Relaxed structures from a DFT study of interstitial H in amorphous InGaZnO4 (cooled at 3 K/ps)

They can include metastable forms and reference structures, such as a clean host or a free molecule. Learned potentials proposed many of the starting structures, and made any amorphous part.

A periodic cell (Ga24HIn24O96Zn24, charge +1), relaxed in r2SCAN:
169
Lattice="12.8775 0 0 0 12.8775 0 0 0 12.8775" pbc="T T T"
O 5.473 1.511 0.313
O 5.308 4.4 0.332
O 10.655 10.764 0.503
O 8.412 8.909 0.608
O 9.998 1.132 0.668
O 11.122 7.218 0.663
O 1.261 10.179 0.754
Zn 11.775 0.662 0.951
In 3.296 4.772 1.007
Zn 9.247 12.167 0.981
O 5.907 8.487 1.096
In 3.424 11.15 1.091
Ga 7.648 7.248 1.228
Zn 10.303 8.915 1.17
O 9.69 4.523 1.293
Zn 12.412 10.8 1.326
Ga 6.305 0.34 1.406
In 2.206 8.235 1.433
O 5.569 11.515 1.399
O 0.674 1.34 1.496
O 3.574 6.697 1.691
In 8.801 2.561 1.804
In 7.064 10.135 1.838
O 1.461 4.239 1.858
Ga 10.513 6.031 1.919
Zn 6.099 4.673 2.146
O 7.817 0.718 2.302
O 9.218 7.287 2.51
O 6.67 6.436 2.586
O 0.735 7.506 2.613
O 3.563 9.406 2.631
O 8.751 11.077 2.575
O 11.892 12.32 2.633
Ga 0.98 2.707 2.717
O 7.064 3.241 2.838
O 11.582 9.477 2.757
O 2.736 12.112 2.789
H 4.179 0.29 2.919
In 4.992 7.745 2.892
Zn 0.924 12.727 2.931
O 4.965 0.893 2.977
O 4.256 4.248 3.026
Zn 0.646 5.62 2.951
O 11.607 5.453 3.246
Ga 4.262 2.509 3.538
O 9.835 2.643 3.741
O 2.446 2.122 3.773
Ga 12.851 8.64 3.78
O 6.69 9.046 3.812
In 10.548 10.969 3.752
O 12.481 2.722 3.95
Zn 8.106 12.615 3.899
Zn 11.183 1.184 4.156
Ga 10.901 4.141 4.332
In 8.516 7.929 4.306
In 2.97 10.714 4.299
Zn 3.505 5.3 4.595
O 1.632 5.568 4.629
O 1.104 9.89 4.602
O 6.508 11.782 4.62
In 7.894 3.349 4.688
O 9.862 12.673 4.734
O 4.66 6.944 4.825
O 0.801 0.087 4.857
O 9.239 4.933 4.906
O 9.478 9.633 5.024
Ga 2.28 1.104 5.348
O 4.673 2.277 5.348
Ga 6.194 10.12 5.28
O 12.492 7.898 5.452
In 5.696 0.495 5.616
O 7.647 1.464 5.618
O 3.543 12.608 5.556
O 6.374 4.565 5.666
O 4.361 9.952 5.68
Ga 0.982 6.702 5.847
Zn 12.839 2.746 6.031
O 11.736 4.286 6.006
Ga 6.043 6.349 5.956
O 7.759 7.122 6.037
O 11.83 10.688 6.239
O 11.396 1.317 6.3
Ga 0.525 9.446 6.432
O 3.747 4.795 6.545
Zn 3.902 8.182 6.45
Ga 5.085 3.586 6.587
In 9.38 0.855 6.677
Zn 8.871 5.473 6.659
O 2.019 8.068 6.651
Ga 10.055 10.268 6.663
In 12.71 12.599 6.661
O 1.505 1.946 6.793
O 6.941 9.9 6.958
O 1.476 11.037 7.212
O 5.393 7.328 7.391
O 0.669 5.832 7.468
In 3.485 11.718 7.501
O 9.469 11.827 7.548
Ga 11.832 5.13 7.626
O 5.642 12.591 7.56
Zn 7.78 8.301 7.713
O 10.26 6.026 7.936
O 9.623 8.993 7.878
O 5.819 2.699 7.984
Zn 2.504 5.035 7.964
O 9.081 2.438 8.147
O 7.709 4.989 8.185
O 0.046 8.88 8.321
Ga 6.247 10.959 8.302
Zn 1.264 7.399 8.72
O 0.163 0.193 8.752
O 3.254 0.466 8.786
Ga 7.428 3.268 8.81
O 4.528 10.386 8.783
Zn 1.731 1.651 8.857
O 11.969 3.784 8.901
In 0.531 10.928 9.111
O 3.082 6.605 9.153
In 5.254 1.06 9.257
Ga 10.275 3.224 9.318
O 2.295 3.646 9.296
In 5.256 6.726 9.339
Ga 8.971 6.068 9.369
In 11.023 8.779 9.415
Ga 9.317 11.379 9.389
O 7.517 7.357 9.458
O 11.41 10.935 9.514
O 7.451 11.57 9.5
O 7.067 2.066 10.244
O 9.174 4.45 10.246
O 5.314 4.795 10.233
O 0.57 6.267 10.257
In 11.872 0.72 10.462
Ga 3.69 3.91 10.527
O 10.117 7.181 10.523
O 1.897 10.46 10.518
O 9.892 12.736 10.515
In 0.513 4.107 10.643
O 9.437 9.905 10.601
Zn 3.818 10.869 10.572
O 0.748 1.986 10.867
O 4.321 2.235 10.897
O 10.54 2.339 10.921
O 5.077 12.412 10.868
Zn 2.577 6.619 11.091
In 8.254 8.359 11.315
O 12.278 9.043 11.342
O 6.479 9.534 11.306
O 4.699 7.208 11.384
Zn 6.792 11.432 11.359
In 8.685 1.193 11.548
Zn 11.052 10.824 11.53
In 12.082 6.883 11.747
O 2.619 4.714 11.841
Ga 1.152 9.478 11.867
Ga 4.297 0.765 12.026
O 11.913 4.775 11.993
Zn 5.928 5.737 11.974
Zn 6.244 2.945 12.074
In 9.942 4.127 12.168
O 12.488 12.565 12.192
Ga 5.17 8.745 12.286
O 3.75 9.884 12.344
Zn 1.234 0.858 12.43
O 7.632 6.528 12.399
O 1.628 7.742 12.354
O 8.14 2.938 12.635
O 7.673 12.523 12.664
O 2.875 12.827 12.74

A periodic cell (Ga24HIn24O96Zn24, charge +1), relaxed in HSE06:
169
Lattice="12.8775 0 0 0 12.8775 0 0 0 12.8775" pbc="T T T"
O 5.5 1.488 0.3
O 5.303 4.402 0.338
O 10.667 10.741 0.495
O 8.408 8.913 0.611
O 9.999 1.126 0.698
O 11.107 7.192 0.657
O 1.272 10.171 0.749
Zn 9.243 12.152 0.937
Zn 11.78 0.655 0.962
In 3.296 4.783 1.022
O 5.898 8.514 1.089
In 3.418 11.149 1.084
Ga 7.635 7.265 1.221
Zn 10.304 8.895 1.163
O 9.685 4.505 1.275
Zn 12.418 10.78 1.321
In 2.201 8.228 1.441
O 5.561 11.53 1.413
Ga 6.198 0.383 1.532
O 0.679 1.353 1.515
O 3.567 6.699 1.709
In 8.793 2.543 1.797
In 7.061 10.157 1.797
O 1.474 4.246 1.887
Ga 10.488 6.014 1.914
Zn 6.092 4.674 2.156
O 7.767 0.728 2.31
O 9.198 7.273 2.519
O 6.644 6.453 2.558
O 0.729 7.524 2.618
O 3.553 9.405 2.618
O 8.737 11.093 2.552
O 11.914 12.293 2.615
Ga 0.974 2.717 2.731
O 7.087 3.258 2.837
O 11.578 9.474 2.766
O 2.743 12.103 2.794
H 4.076 0.297 2.905
O 4.862 0.907 2.942
In 4.991 7.761 2.878
Zn 0.929 12.742 2.945
O 4.248 4.244 3.033
Zn 0.631 5.636 2.964
O 11.59 5.433 3.232
Ga 4.223 2.521 3.569
O 9.834 2.638 3.727
In 10.531 10.982 3.698
O 2.423 2.13 3.819
Ga 12.852 8.654 3.791
O 6.703 9.078 3.789
Zn 8.109 12.617 3.891
O 12.475 2.717 3.957
Zn 11.165 1.191 4.172
Ga 10.898 4.132 4.335
In 8.516 7.983 4.291
In 2.971 10.705 4.29
Zn 3.503 5.322 4.602
O 1.634 5.606 4.632
O 1.116 9.891 4.612
O 6.501 11.818 4.638
In 7.896 3.338 4.683
O 9.866 12.658 4.724
O 4.678 6.955 4.812
O 0.793 0.072 4.875
O 9.243 4.887 4.933
O 9.512 9.651 5.007
O 4.732 2.282 5.336
Ga 6.188 10.14 5.256
Ga 2.259 1.085 5.371
O 12.503 7.914 5.46
O 7.668 1.473 5.639
O 4.365 9.942 5.631
O 3.547 12.622 5.583
In 5.718 0.509 5.667
O 6.392 4.58 5.676
Ga 6.059 6.364 5.939
Ga 0.984 6.718 5.863
Zn 12.824 2.731 6.033
O 11.743 4.286 6.005
O 7.77 7.139 6.005
O 11.388 1.295 6.303
O 11.862 10.69 6.29
Zn 3.912 8.191 6.443
Ga 0.543 9.45 6.444
O 3.738 4.767 6.539
Ga 5.104 3.598 6.582
Ga 10.083 10.278 6.649
In 9.386 0.846 6.686
Zn 8.875 5.488 6.66
O 2.026 8.075 6.655
In 12.711 12.598 6.68
O 1.481 1.921 6.809
O 6.913 9.896 6.939
O 1.486 11.04 7.237
O 5.388 7.3 7.389
O 0.666 5.835 7.472
In 3.466 11.759 7.522
O 9.485 11.826 7.538
Ga 11.831 5.127 7.622
O 5.64 12.609 7.583
Zn 7.796 8.313 7.7
O 10.268 6.032 7.935
O 9.635 9.007 7.858
O 5.829 2.696 7.973
Zn 2.512 5.033 7.973
O 9.102 2.421 8.157
O 7.741 4.964 8.198
O 0.048 8.871 8.331
Ga 6.234 10.96 8.283
Zn 1.254 7.384 8.736
O 0.149 0.168 8.765
O 3.262 0.497 8.793
Ga 7.447 3.241 8.79
O 4.51 10.41 8.758
Zn 1.717 1.652 8.879
O 11.967 3.789 8.9
In 0.523 10.91 9.114
O 3.077 6.604 9.158
In 5.253 1.083 9.265
Ga 10.283 3.218 9.329
O 2.296 3.659 9.32
In 5.243 6.721 9.335
Ga 8.98 6.055 9.369
O 7.534 7.349 9.439
In 11.018 8.772 9.394
Ga 9.324 11.371 9.379
O 11.415 10.907 9.529
O 7.46 11.533 9.466
O 7.076 2.06 10.227
O 5.295 4.811 10.236
O 9.216 4.455 10.263
O 0.571 6.258 10.287
In 11.876 0.705 10.473
Ga 3.69 3.91 10.55
O 10.129 7.187 10.506
O 1.88 10.466 10.524
O 9.901 12.75 10.466
In 0.507 4.104 10.639
O 9.433 9.887 10.583
Zn 3.808 10.876 10.559
O 5.079 12.419 10.846
O 0.743 1.989 10.86
O 4.337 2.24 10.911
O 10.549 2.321 10.923
Zn 2.575 6.603 11.101
In 8.241 8.356 11.299
O 12.287 9.01 11.345
O 6.487 9.529 11.301
Zn 6.798 11.43 11.324
O 4.709 7.225 11.366
In 8.683 1.171 11.53
Zn 11.043 10.77 11.523
In 12.034 6.862 11.727
O 2.633 4.711 11.867
Ga 1.155 9.465 11.867
Ga 4.317 0.755 12.022
O 11.914 4.76 11.985
Zn 5.91 5.748 11.979
Zn 6.258 2.937 12.091
In 9.965 4.078 12.174
O 12.494 12.585 12.203
Ga 5.171 8.756 12.274
O 3.778 9.92 12.331
Zn 1.24 0.863 12.439
O 7.611 6.559 12.392
O 1.683 7.762 12.36
O 8.159 2.909 12.622
O 7.737 12.481 12.595
O 2.892 12.845 12.755

A periodic cell (Ga24HIn24O96Zn24, net moment 1 μB), relaxed in r2SCAN:
169
Lattice="12.8775 0 0 0 12.8775 0 0 0 12.8775" pbc="T T T"
O 5.277 4.408 0.379
O 5.427 1.476 0.468
O 10.73 10.773 0.48
O 9.982 1.183 0.617
O 11.104 7.207 0.649
O 8.451 8.912 0.589
O 1.345 10.117 0.563
Zn 12.576 11.086 0.822
Zn 11.74 0.862 1.047
In 3.273 4.775 1.046
Zn 9.234 12.207 0.959
O 5.921 8.531 1.074
In 3.421 11.17 1.095
Ga 7.645 7.272 1.235
Zn 10.355 8.939 1.219
O 9.711 4.483 1.263
In 2.188 8.239 1.421
O 5.53 11.594 1.497
O 0.657 1.373 1.554
O 3.566 6.71 1.701
In 7.064 10.209 1.748
In 8.776 2.547 1.785
Ga 6.045 0.479 1.857
O 1.431 4.254 1.871
Ga 10.49 6.014 1.898
O 7.813 0.675 2.242
Zn 6.059 4.694 2.202
H 0.396 11.069 2.381
O 9.184 7.245 2.502
O 8.768 11.073 2.518
O 6.631 6.465 2.572
O 0.707 7.533 2.599
O 3.542 9.422 2.608
O 2.559 12.074 2.749
Ga 0.952 2.735 2.772
O 7.117 3.299 2.811
O 11.457 9.419 2.843
O 11.611 12.665 2.815
In 4.989 7.794 2.884
Zn 0.62 5.649 2.954
Zn 0.732 12.605 2.954
O 4.235 4.255 3.082
O 11.584 5.464 3.238
O 5.156 1.044 3.367
Ga 4.197 2.529 3.66
O 9.811 2.633 3.741
In 10.527 11.004 3.724
O 2.389 2.157 3.812
Ga 12.807 8.652 3.779
O 6.696 9.061 3.76
Zn 8.091 12.585 3.861
O 12.448 2.786 3.987
Zn 11.106 1.174 4.181
Ga 10.906 4.131 4.327
In 8.508 7.957 4.284
In 2.945 10.747 4.285
Zn 3.502 5.337 4.621
O 1.628 5.585 4.621
O 1.097 9.867 4.613
O 6.521 11.773 4.616
In 7.887 3.351 4.69
O 0.774 0.095 4.848
O 4.669 6.964 4.819
O 9.741 12.616 4.828
O 9.241 4.928 4.894
O 9.437 9.662 5.007
Ga 6.19 10.114 5.237
Ga 2.269 1.101 5.354
In 5.618 0.527 5.489
O 4.386 2.267 5.547
O 12.493 7.886 5.46
O 3.48 12.555 5.55
O 6.31 4.529 5.642
O 4.361 9.929 5.619
O 7.567 1.523 5.665
Ga 0.991 6.707 5.855
Zn 12.786 2.72 6.046
O 11.705 4.281 6.032
Ga 6.035 6.325 5.951
O 7.752 7.102 6.006
O 11.351 1.29 6.29
O 11.831 10.69 6.266
Zn 3.917 8.189 6.432
Ga 0.519 9.441 6.424
Ga 5.029 3.594 6.638
O 3.758 4.887 6.59
Zn 8.92 5.501 6.636
Ga 10.038 10.276 6.634
In 9.314 0.833 6.666
O 2.033 8.062 6.664
In 12.714 12.619 6.677
O 1.408 1.836 6.831
O 6.933 9.886 6.919
O 1.465 11.04 7.217
O 5.414 7.33 7.392
O 0.685 5.814 7.468
In 3.473 11.746 7.508
O 5.62 12.623 7.492
Ga 11.847 5.125 7.641
O 9.482 11.817 7.554
Zn 7.747 8.284 7.693
O 9.605 8.96 7.815
O 10.289 6.053 7.943
Zn 2.502 5.024 8.003
O 9.106 2.428 8.116
O 5.78 2.763 8.055
O 7.746 4.964 8.144
Ga 6.251 10.995 8.22
O 0.036 8.834 8.294
Zn 1.281 7.388 8.719
O 4.546 10.41 8.747
O 0.15 0.148 8.818
O 3.273 0.465 8.84
Ga 7.455 3.243 8.786
Zn 1.721 1.609 8.879
O 11.99 3.763 8.901
In 0.507 10.88 9.097
O 3.083 6.599 9.169
In 5.301 1.043 9.254
Ga 10.302 3.173 9.299
O 2.333 3.601 9.315
Ga 8.964 6.026 9.347
In 5.259 6.717 9.338
In 11.002 8.694 9.33
O 7.517 7.314 9.442
Ga 9.314 11.368 9.366
O 7.45 11.584 9.435
O 11.396 10.837 9.523
O 7.128 1.975 10.16
O 9.189 4.405 10.217
O 0.559 6.227 10.242
O 5.315 4.801 10.251
O 1.943 10.322 10.404
O 10.104 7.143 10.511
O 9.375 9.841 10.523
Zn 3.843 10.867 10.545
O 9.952 12.681 10.513
In 11.898 0.664 10.554
Ga 3.728 3.859 10.552
In 0.529 4.084 10.65
O 0.75 1.971 10.914
O 10.544 2.293 10.906
O 5.12 12.397 10.869
O 4.455 2.234 10.988
Zn 2.61 6.548 11.094
O 6.482 9.472 11.244
In 8.246 8.297 11.314
O 12.286 8.962 11.291
Zn 6.822 11.361 11.297
O 4.694 7.188 11.391
In 8.656 1.141 11.493
Zn 10.901 10.648 11.485
In 12.048 6.831 11.731
Ga 1.197 9.336 11.743
O 2.627 4.656 11.855
O 11.904 4.729 11.984
Zn 5.918 5.712 11.991
Ga 4.38 0.71 12.076
In 9.933 4.06 12.147
Zn 6.197 2.907 12.225
O 1.655 7.647 12.346
Ga 5.173 8.736 12.262
O 3.812 9.931 12.318
O 7.616 6.511 12.419
O 12.567 12.626 12.362
Zn 1.294 0.956 12.53
O 7.83 12.375 12.506
O 8.101 2.906 12.595
O 2.888 12.822 12.706

A periodic cell (Ga24HIn24O96Zn24, net moment 1 μB), relaxed in HSE06:
169
Lattice="12.8775 0 0 0 12.8775 0 0 0 12.8775" pbc="T T T"
O 5.47 1.493 0.437
O 5.28 4.408 0.361
O 10.607 10.749 0.457
O 9.993 1.165 0.628
O 8.397 8.899 0.597
O 11.121 7.201 0.66
O 1.18 10.143 0.792
Zn 11.751 0.674 0.917
Zn 9.183 12.201 0.948
In 3.287 4.803 1.039
O 5.884 8.55 1.094
In 3.651 11.182 1.084
O 9.713 4.492 1.246
Ga 7.634 7.252 1.218
Zn 10.29 8.899 1.151
Zn 12.322 10.82 1.296
In 2.211 8.262 1.448
O 0.619 1.397 1.497
O 5.628 11.621 1.533
O 3.56 6.721 1.745
Ga 6.115 0.534 1.83
In 8.815 2.553 1.763
In 7.082 10.159 1.821
O 1.446 4.293 1.872
Ga 10.488 6.007 1.894
Zn 6.058 4.661 2.184
H 1.67 11.064 2.172
O 7.858 0.694 2.259
O 6.626 6.445 2.544
O 9.187 7.246 2.501
O 0.759 7.545 2.648
O 3.585 9.479 2.621
O 8.756 11.079 2.553
O 2.217 11.751 2.616
O 11.811 12.328 2.615
Ga 0.936 2.772 2.701
O 7.14 3.282 2.788
O 11.556 9.477 2.762
In 5.002 7.772 2.897
Zn 0.617 5.666 2.975
Zn 0.729 0.089 3.067
O 4.217 4.213 3.071
O 11.577 5.442 3.233
O 5.14 1.003 3.327
Ga 4.163 2.48 3.606
O 2.365 2.02 3.704
O 9.821 2.648 3.725
In 10.505 10.963 3.729
Ga 12.816 8.65 3.798
O 6.707 9.034 3.781
O 12.456 2.715 3.949
Zn 8.108 12.61 3.889
Zn 11.097 1.202 4.188
Ga 10.879 4.142 4.335
In 8.499 7.908 4.295
In 2.933 10.68 4.359
Zn 3.487 5.321 4.615
O 1.61 5.565 4.646
O 1.076 9.879 4.632
O 6.55 11.75 4.636
In 7.875 3.326 4.668
O 4.671 6.934 4.816
O 9.84 12.646 4.756
O 9.213 4.897 4.914
O 0.807 0.131 4.961
O 9.484 9.6 5.001
Ga 6.2 10.093 5.254
Ga 2.321 1.164 5.414
In 5.618 0.497 5.468
O 4.329 2.214 5.509
O 12.483 7.886 5.461
O 3.463 12.512 5.485
O 7.594 1.464 5.602
O 6.292 4.481 5.638
O 4.377 9.891 5.63
Ga 0.974 6.699 5.867
Zn 12.798 2.705 6.031
O 11.72 4.275 6.005
Ga 6.016 6.281 5.964
O 7.726 7.077 6.007
O 11.35 1.289 6.312
O 11.826 10.663 6.273
Zn 3.911 8.155 6.453
Ga 0.517 9.427 6.459
Ga 4.993 3.549 6.61
O 3.747 4.853 6.584
O 2.017 8.058 6.644
Ga 10.044 10.235 6.642
In 9.322 0.83 6.677
Zn 8.872 5.468 6.657
In 12.654 12.571 6.693
O 1.507 2.017 6.822
O 6.915 9.869 6.941
O 1.47 11.018 7.241
O 5.394 7.282 7.4
O 0.654 5.827 7.483
In 3.453 11.764 7.498
O 9.46 11.796 7.516
O 5.581 12.614 7.47
Ga 11.826 5.111 7.623
Zn 7.753 8.27 7.696
O 9.617 8.941 7.832
O 10.258 6.006 7.936
O 5.775 2.712 8.006
Zn 2.496 5.036 8.005
O 9.075 2.426 8.121
O 7.71 4.958 8.174
Ga 6.214 10.993 8.217
O 0.042 8.855 8.331
Zn 1.243 7.377 8.75
O 0.158 0.169 8.755
O 3.259 0.494 8.788
Ga 7.416 3.237 8.778
O 4.503 10.433 8.753
Zn 1.719 1.661 8.861
O 11.967 3.77 8.897
In 0.529 10.902 9.126
O 3.064 6.618 9.175
In 5.261 1.051 9.251
Ga 10.271 3.201 9.294
O 2.312 3.648 9.344
In 5.23 6.706 9.346
Ga 8.96 6.043 9.358
O 7.519 7.326 9.448
In 10.998 8.768 9.376
Ga 9.285 11.388 9.353
O 7.42 11.593 9.414
O 11.415 10.886 9.507
O 7.078 2.017 10.187
O 9.201 4.438 10.232
O 5.295 4.802 10.251
O 0.569 6.248 10.301
O 9.924 12.759 10.405
In 11.892 0.709 10.469
O 10.11 7.182 10.503
O 9.391 9.893 10.532
Ga 3.7 3.891 10.58
O 1.864 10.484 10.569
Zn 3.799 10.876 10.551
In 0.51 4.089 10.655
O 0.761 1.973 10.883
O 10.546 2.318 10.893
O 5.066 12.419 10.874
O 4.39 2.239 10.97
Zn 2.565 6.603 11.117
In 8.235 8.345 11.29
O 12.257 9.001 11.339
O 6.473 9.508 11.266
Zn 6.799 11.405 11.282
O 4.696 7.206 11.385
In 8.673 1.164 11.481
Zn 10.987 10.78 11.489
In 12.008 6.854 11.713
O 2.629 4.708 11.88
Ga 1.105 9.473 11.892
O 11.901 4.752 11.976
Zn 5.912 5.726 11.982
Ga 4.366 0.756 12.082
In 9.955 4.058 12.141
Zn 6.231 2.917 12.164
O 12.508 12.572 12.203
Ga 5.176 8.738 12.265
O 3.801 9.931 12.341
O 7.604 6.548 12.391
O 1.698 7.788 12.368
Zn 1.263 0.828 12.462
O 7.811 12.431 12.476
O 8.136 2.912 12.588
O 2.94 12.854 12.85

A periodic cell (Ga24HIn24O96Zn24, charge -1), relaxed in r2SCAN:
169
Lattice="12.8775 0 0 0 12.8775 0 0 0 12.8775" pbc="T T T"
O 5.249 4.392 0.355
O 5.437 1.465 0.455
O 1.405 10.088 0.504
O 10.771 10.745 0.514
O 9.974 1.19 0.578
O 11.084 7.199 0.645
O 8.457 8.888 0.61
Zn 12.641 11.09 0.893
In 3.249 4.77 1.038
Zn 9.258 12.195 0.959
Zn 11.717 0.8 1.075
O 5.919 8.527 1.063
In 3.417 11.169 1.085
Ga 7.624 7.251 1.242
Zn 10.362 8.935 1.239
O 9.742 4.461 1.265
In 2.159 8.244 1.416
O 5.545 11.589 1.477
O 0.642 1.358 1.551
O 3.526 6.703 1.695
In 7.066 10.201 1.741
In 8.784 2.536 1.783
Ga 6.049 0.47 1.854
O 1.412 4.245 1.872
Ga 10.479 6.012 1.905
O 7.817 0.673 2.248
Zn 6.035 4.657 2.177
H 0.228 10.991 2.444
O 6.563 6.435 2.528
O 9.122 7.166 2.52
O 8.765 11.066 2.513
O 0.654 7.556 2.578
O 3.538 9.398 2.601
O 2.635 12.095 2.739
Ga 0.933 2.716 2.769
O 7.13 3.305 2.804
O 11.466 12.757 2.84
Zn 0.615 5.664 2.945
In 4.97 7.788 2.865
Zn 0.718 12.533 2.923
O 11.235 9.248 3.018
O 4.218 4.247 3.07
O 11.581 5.479 3.247
O 5.176 1.064 3.36
Ga 4.185 2.524 3.663
O 9.797 2.658 3.747
In 10.545 11.047 3.71
O 2.376 2.161 3.819
Ga 12.768 8.659 3.789
O 6.707 9.052 3.751
Zn 8.096 12.554 3.853
O 12.446 2.809 3.997
Zn 11.059 1.193 4.204
Ga 10.908 4.143 4.335
In 8.587 8.039 4.279
In 2.938 10.755 4.252
Zn 3.513 5.339 4.615
O 1.643 5.622 4.598
O 1.109 9.824 4.628
O 6.506 11.776 4.606
In 7.886 3.366 4.687
O 0.762 0.041 4.826
O 4.674 6.973 4.813
O 9.249 4.93 4.915
O 9.689 12.598 4.899
O 9.362 9.772 5.045
Ga 6.192 10.112 5.223
Ga 2.238 1.061 5.32
In 5.625 0.542 5.481
O 4.415 2.289 5.539
O 12.493 7.879 5.484
O 3.49 12.569 5.549
O 6.324 4.562 5.642
O 4.357 9.937 5.606
O 7.549 1.566 5.703
Ga 6.07 6.365 5.92
Ga 1.003 6.716 5.855
Zn 12.784 2.725 6.041
O 11.712 4.293 6.039
O 7.785 7.14 5.985
O 11.343 1.304 6.296
O 11.837 10.698 6.283
Zn 3.924 8.196 6.42
Ga 0.523 9.44 6.429
Ga 5.046 3.617 6.629
O 3.747 4.882 6.577
Zn 8.921 5.526 6.642
Ga 10.034 10.334 6.649
In 9.297 0.846 6.685
O 2.046 8.054 6.692
In 12.71 12.631 6.671
O 1.391 1.799 6.811
O 6.93 9.892 6.912
O 1.475 11.042 7.214
O 5.427 7.332 7.378
O 0.698 5.808 7.461
In 3.484 11.741 7.49
O 5.64 12.635 7.491
Ga 11.855 5.138 7.646
O 9.513 11.851 7.609
Zn 7.773 8.305 7.687
O 9.619 9.002 7.832
O 10.298 6.071 7.947
Zn 2.506 5.02 7.998
O 9.105 2.446 8.124
O 5.776 2.791 8.063
O 7.751 4.98 8.154
Ga 6.264 11.004 8.214
O 0.041 8.841 8.297
Zn 1.294 7.39 8.711
O 4.56 10.415 8.733
O 0.156 0.154 8.817
O 3.278 0.458 8.831
Ga 7.455 3.258 8.791
Zn 1.722 1.595 8.87
O 11.995 3.768 8.897
In 0.526 10.889 9.092
In 5.304 1.052 9.243
O 3.1 6.586 9.165
Ga 10.309 3.179 9.303
O 2.339 3.587 9.3
In 5.28 6.715 9.326
In 11.018 8.707 9.342
Ga 8.976 6.038 9.354
O 7.532 7.329 9.437
Ga 9.328 11.368 9.406
O 7.462 11.563 9.442
O 11.431 10.858 9.576
O 7.129 1.987 10.163
O 9.203 4.417 10.223
O 5.318 4.801 10.246
O 0.555 6.216 10.216
O 1.976 10.271 10.357
Ga 3.731 3.855 10.54
O 10.113 7.148 10.517
Zn 3.857 10.874 10.528
O 9.945 12.716 10.504
In 11.898 0.653 10.562
In 0.534 4.076 10.644
O 9.411 9.847 10.56
O 0.75 1.965 10.915
O 10.562 2.307 10.908
O 5.136 12.407 10.854
O 4.455 2.232 10.978
Zn 2.622 6.538 11.082
O 6.515 9.466 11.242
In 8.274 8.294 11.33
O 12.308 8.94 11.279
Zn 6.824 11.361 11.303
O 4.703 7.191 11.378
In 8.661 1.151 11.51
Zn 10.971 10.62 11.528
In 12.079 6.827 11.743
Ga 1.228 9.312 11.716
O 2.619 4.643 11.839
O 11.925 4.73 11.989
Zn 5.914 5.709 11.992
Ga 4.379 0.706 12.067
Zn 6.197 2.901 12.206
In 9.952 4.056 12.15
Ga 5.191 8.74 12.247
O 1.639 7.605 12.333
O 3.861 9.959 12.291
O 7.613 6.503 12.416
O 12.563 12.598 12.361
Zn 1.278 0.946 12.542
O 7.848 12.365 12.506
O 8.096 2.924 12.595
O 2.881 12.816 12.665
